Relaxed structures from a DFT study of gaseous AsClBr2; name: dibromochloroarsine

They can include metastable forms and fragments. An ion may have rearranged or come apart. Learned potentials proposed many of the starting structures.

The neutral form of AsClBr2 (1 As, 2 Br and 1 Cl atoms, singlet), relaxed in ωB97X-D3(BJ):
4
pbc="F F F"
As -0.735 -0.255 0.234
Cl -0.683 1.217 -1.342
Br 0.645 0.807 1.756
Br 0.774 -1.769 -0.649

The cation of AsClBr2 (1 As, 2 Br and 1 Cl atoms, charge +1, doublet), relaxed in ωB97X-D3(BJ):
4
pbc="F F F"
As -0.532 -0.068 0.041
Cl -0.223 1.347 -1.449
Br 0.298 0.696 1.964
Br 0.457 -1.975 -0.556

The anion of AsClBr2 (1 As, 2 Br and 1 Cl atoms, charge -1, doublet), relaxed in ωB97X-D3(BJ):
4
pbc="F F F"
As 0.004 -0.335 0.354
Cl -0.02 1.168 -1.231
Br 0.075 1.473 2.226
Br -0.059 -2.306 -1.349
